Relaxed surfaces of MgVCuO4 (Cmcm)

Miller indices refer to the conventional cell with roughly a = 5.7 Å, b = 8.7 Å, c = 6.2 Å. A slab's termination, or an adsorbate's site, needn't be the most stable one. Unless it was free, the lattice is the bulk crystal's, which may come from another functional.

A (010) slab with CO added as an adsorbate (1 C, 8 Cu, 8 Mg, 33 O and 8 V atoms), relaxed in r2SCAN+U with the first 20 atoms held:
58
Lattice="5.6991 6.2481 0 -5.6991 6.2481 0 0 0 23.3444" pbc="T T F"
O -0.005 0.222 5.99
O -0.006 2.923 6.008
Cu -0.005 4.696 6.028
O -0.008 6.469 5.993
O -0.006 9.171 6.005
Cu -0.005 10.944 6.026
V -0.007 1.567 6.974
V -0.007 7.816 6.974
O -4.22 7.811 8.021
O -1.493 7.813 8.02
O 1.478 7.813 8.02
O 4.207 7.812 8.02
O -4.229 4.689 8.406
O -1.484 4.689 8.407
O 1.469 4.688 8.403
O 4.215 4.689 8.404
Mg -2.855 6.28 8.446
Mg 2.842 6.282 8.448
Mg -2.856 9.345 8.446
Mg 2.843 9.345 8.449
V -0.007 4.675 9.347
V -0.007 10.936 9.364
Cu -0.003 1.5 9.61
Cu -0.009 7.792 9.591
O -0.006 3.29 10.339
O -0.006 6.038 10.372
O -0.007 9.552 10.361
O -0.007 12.266 10.435
O -2.855 6.439 10.469
O 2.841 6.439 10.47
O -2.847 9.175 10.471
O 2.833 9.175 10.472
Cu -2.888 4.687 11.243
Cu 2.872 4.686 11.24
V -2.851 7.806 11.486
V 2.838 7.807 11.487
O -1.39 1.568 12.434
O 1.378 1.568 12.433
Mg -0.006 3.14 12.357
Mg -0.006 6.209 12.388
O -1.378 7.797 12.443
O 1.366 7.797 12.445
Mg -0.006 9.385 12.385
Mg -0.006 12.469 12.531
O -1.359 4.667 12.798
O 1.348 4.667 12.799
O -1.386 10.894 12.847
O 1.374 10.893 12.846
V -2.823 4.648 13.859
V 2.811 4.648 13.859
O -2.792 3.302 14.844
O 2.783 3.302 14.844
O -2.809 6.002 14.834
O 2.797 6.002 14.835
Cu -2.86 7.776 14.777
Cu 2.849 7.776 14.777
C -0.006 0.212 15.005
O -0.005 0.135 16.127

A (010) slab with CO added as an adsorbate (1 C, 8 Cu, 8 Mg, 33 O and 8 V atoms), relaxed in r2SCAN+U with the first 20 atoms held:
58
Lattice="5.6991 6.2481 0 -5.6991 6.2481 0 0 0 23.3444" pbc="T T F"
O -0.005 0.222 5.99
O -0.006 2.923 6.008
Cu -0.005 4.696 6.028
O -0.008 6.469 5.993
O -0.006 9.171 6.005
Cu -0.005 10.944 6.026
V -0.007 1.567 6.974
V -0.007 7.816 6.974
O -4.22 7.811 8.021
O -1.493 7.813 8.02
O 1.478 7.813 8.02
O 4.207 7.812 8.02
O -4.229 4.689 8.406
O -1.484 4.689 8.407
O 1.469 4.688 8.403
O 4.215 4.689 8.404
Mg -2.855 6.28 8.446
Mg 2.842 6.282 8.448
Mg -2.856 9.345 8.446
Mg 2.843 9.345 8.449
V -0.007 4.685 9.352
V -0.008 10.939 9.352
Cu 0 1.564 9.595
Cu -0.013 7.812 9.596
O -0.012 3.317 10.371
O -0.006 6.054 10.365
O -0.007 9.57 10.364
O -0.013 12.307 10.371
O -2.857 6.448 10.47
O 2.857 6.456 10.488
O -2.858 9.178 10.47
O 2.857 9.169 10.489
Cu -2.867 4.689 11.232
Cu 2.832 4.689 11.233
V -2.859 7.813 11.491
V 2.832 7.812 11.519
O 1.358 1.564 12.432
Mg 0.005 3.164 12.396
Mg -0.011 6.22 12.396
O -1.388 7.813 12.441
O 1.338 7.812 12.399
Mg -0.011 9.405 12.395
Mg 0.004 12.46 12.397
O -1.397 1.564 12.539
O -1.369 4.695 12.799
O 1.355 4.692 12.799
O -1.369 10.929 12.799
O 1.354 10.933 12.798
V -2.854 4.661 13.843
V 2.846 4.716 13.844
O -2.828 3.232 14.678
O 2.875 6.144 14.68
Cu 3.904 7.813 14.721
O 2.833 3.368 14.843
O -2.867 6.008 14.843
Cu -2.858 7.812 14.795
C -0.43 1.575 15.875
O 0.282 1.582 16.759

A (010) slab with H2O added as an adsorbate (8 Cu, 2 H, 8 Mg, 33 O and 8 V atoms), relaxed in r2SCAN+U with the first 20 atoms held:
59
Lattice="5.6991 6.2481 0 -5.6991 6.2481 0 0 0 23.3444" pbc="T T F"
O -0.005 0.222 5.99
O -0.006 2.923 6.008
Cu -0.005 4.696 6.028
O -0.008 6.469 5.993
O -0.006 9.171 6.005
Cu -0.005 10.944 6.026
V -0.007 1.567 6.974
V -0.007 7.816 6.974
O -4.22 7.811 8.021
O -1.493 7.813 8.02
O 1.478 7.813 8.02
O 4.207 7.812 8.02
O -4.229 4.689 8.406
O -1.484 4.689 8.407
O 1.469 4.688 8.403
O 4.215 4.689 8.404
Mg -2.855 6.28 8.446
Mg 2.842 6.282 8.448
Mg -2.856 9.345 8.446
Mg 2.843 9.345 8.449
V -0.006 4.688 9.351
V -0.008 10.937 9.352
Cu 0.002 1.563 9.595
Cu -0.006 7.812 9.596
O -0.008 3.321 10.37
O -0.005 6.055 10.37
O -0.007 9.57 10.37
O -0.009 12.303 10.372
O -2.856 6.446 10.475
O 2.843 6.446 10.476
O -2.857 9.178 10.475
O 2.843 9.18 10.477
Cu -2.85 4.69 11.253
Cu 2.846 4.687 11.254
V -2.857 7.812 11.498
V 2.842 7.813 11.495
O -1.383 1.565 12.445
O 1.363 1.564 12.439
Mg -0.007 3.156 12.397
Mg -0.011 6.221 12.395
O -1.377 7.812 12.435
O 1.368 7.812 12.445
Mg -0.011 9.403 12.396
Mg -0.008 12.469 12.398
O -1.374 4.688 12.827
O 1.354 4.688 12.828
O -1.374 10.936 12.827
O 1.351 10.936 12.832
V -2.858 4.685 13.875
V 2.841 4.688 13.873
Cu 2.845 7.808 14.805
O -2.856 3.331 14.852
O 2.844 3.345 14.854
O -2.854 6.022 14.865
O 2.842 6.037 14.857
Cu -2.886 7.808 14.956
O -2.864 7.823 17.363
H -2.285 7.097 17.611
H -2.395 8.626 17.604

A (010) slab with H2O added as an adsorbate (8 Cu, 2 H, 8 Mg, 33 O and 8 V atoms), relaxed in r2SCAN+U with the first 20 atoms held:
59
Lattice="5.6991 6.2481 0 -5.6991 6.2481 0 0 0 23.3444" pbc="T T F"
O -0.005 0.222 5.99
O -0.006 2.923 6.008
Cu -0.005 4.696 6.028
O -0.008 6.469 5.993
O -0.006 9.171 6.005
Cu -0.005 10.944 6.026
V -0.007 1.567 6.974
V -0.007 7.816 6.974
O -4.22 7.811 8.021
O -1.493 7.813 8.02
O 1.478 7.813 8.02
O 4.207 7.812 8.02
O -4.229 4.689 8.406
O -1.484 4.689 8.407
O 1.469 4.688 8.403
O 4.215 4.689 8.404
Mg -2.855 6.28 8.446
Mg 2.842 6.282 8.448
Mg -2.856 9.345 8.446
Mg 2.843 9.345 8.449
V -0.007 4.688 9.365
V -0.007 10.954 9.35
Cu -0.002 1.627 9.623
Cu -0.008 7.852 9.588
O -0.006 6.084 10.345
O -0.007 3.362 10.44
O -0.008 9.598 10.385
O -0.008 12.332 10.356
O -2.843 6.447 10.467
O 2.829 6.448 10.468
O -2.848 9.188 10.464
O 2.832 9.188 10.465
Cu -2.817 4.688 11.239
Cu 2.805 4.688 11.236
V -2.846 7.818 11.477
V 2.831 7.818 11.479
O -1.404 1.552 12.418
O 1.39 1.552 12.418
Mg 5.691 6.243 12.389
Mg -0.006 6.253 12.361
Mg -0.008 9.419 12.4
O -1.378 7.837 12.451
O 1.364 7.837 12.452
Mg -0.009 3.142 12.569
O -1.392 4.75 12.8
O 1.378 4.751 12.8
O -1.366 10.954 12.86
O 1.351 10.953 12.858
V -2.848 4.744 13.858
V 2.833 4.744 13.86
O -0.01 2.824 14.638
O -2.8 6.105 14.813
O 2.786 6.103 14.816
Cu -2.818 7.88 14.75
Cu 2.801 7.879 14.757
O -2.742 3.406 14.881
O 2.722 3.407 14.883
H -0.804 3.135 15.104
H 0.787 3.129 15.102

A (010) slab (8 Cu, 8 Mg, 32 O and 8 V atoms), relaxed in r2SCAN+U with the first 20 atoms held:
56
Lattice="5.6991 6.2481 0 -5.6991 6.2481 0 0 0 23.3444" pbc="T T F"
O -0.005 0.222 5.99
O -0.006 2.923 6.008
Cu -0.005 4.696 6.028
O -0.008 6.469 5.993
O -0.006 9.171 6.005
Cu -0.005 10.944 6.026
V -0.007 1.567 6.974
V -0.007 7.816 6.974
O -4.22 7.811 8.021
O -1.493 7.813 8.02
O 1.478 7.813 8.02
O 4.207 7.812 8.02
O -4.229 4.689 8.406
O -1.484 4.689 8.407
O 1.469 4.688 8.403
O 4.215 4.689 8.404
Mg -2.855 6.28 8.446
Mg 2.842 6.282 8.448
Mg -2.856 9.345 8.446
Mg 2.843 9.345 8.449
V -0.007 4.689 9.352
V -0.008 10.938 9.352
Cu 0.002 1.565 9.593
Cu -0.003 7.814 9.596
O -0.008 3.322 10.372
O -0.007 6.056 10.371
O -0.009 9.571 10.371
O -0.009 12.304 10.371
O -2.858 6.448 10.475
O 2.841 6.448 10.476
O -2.859 9.181 10.475
O 2.841 9.181 10.476
Cu -2.853 4.691 11.252
Cu 2.841 4.69 11.251
V -2.859 7.815 11.494
V 2.84 7.814 11.495
O -1.383 1.568 12.443
O 1.364 1.568 12.441
Mg -0.01 3.159 12.399
Mg -0.01 6.224 12.398
O -1.383 7.815 12.442
O 1.363 7.815 12.442
Mg -0.01 9.407 12.399
Mg -0.01 12.473 12.398
O -1.375 4.691 12.827
O 1.353 4.691 12.828
O -1.375 10.94 12.828
O 1.352 10.94 12.829
V -2.862 4.689 13.873
V 2.839 4.689 13.873
O -2.863 3.336 14.844
O 2.84 3.336 14.845
Cu -2.86 7.811 14.82
Cu 2.84 7.811 14.821
O -2.862 6.037 14.851
O 2.839 6.037 14.851
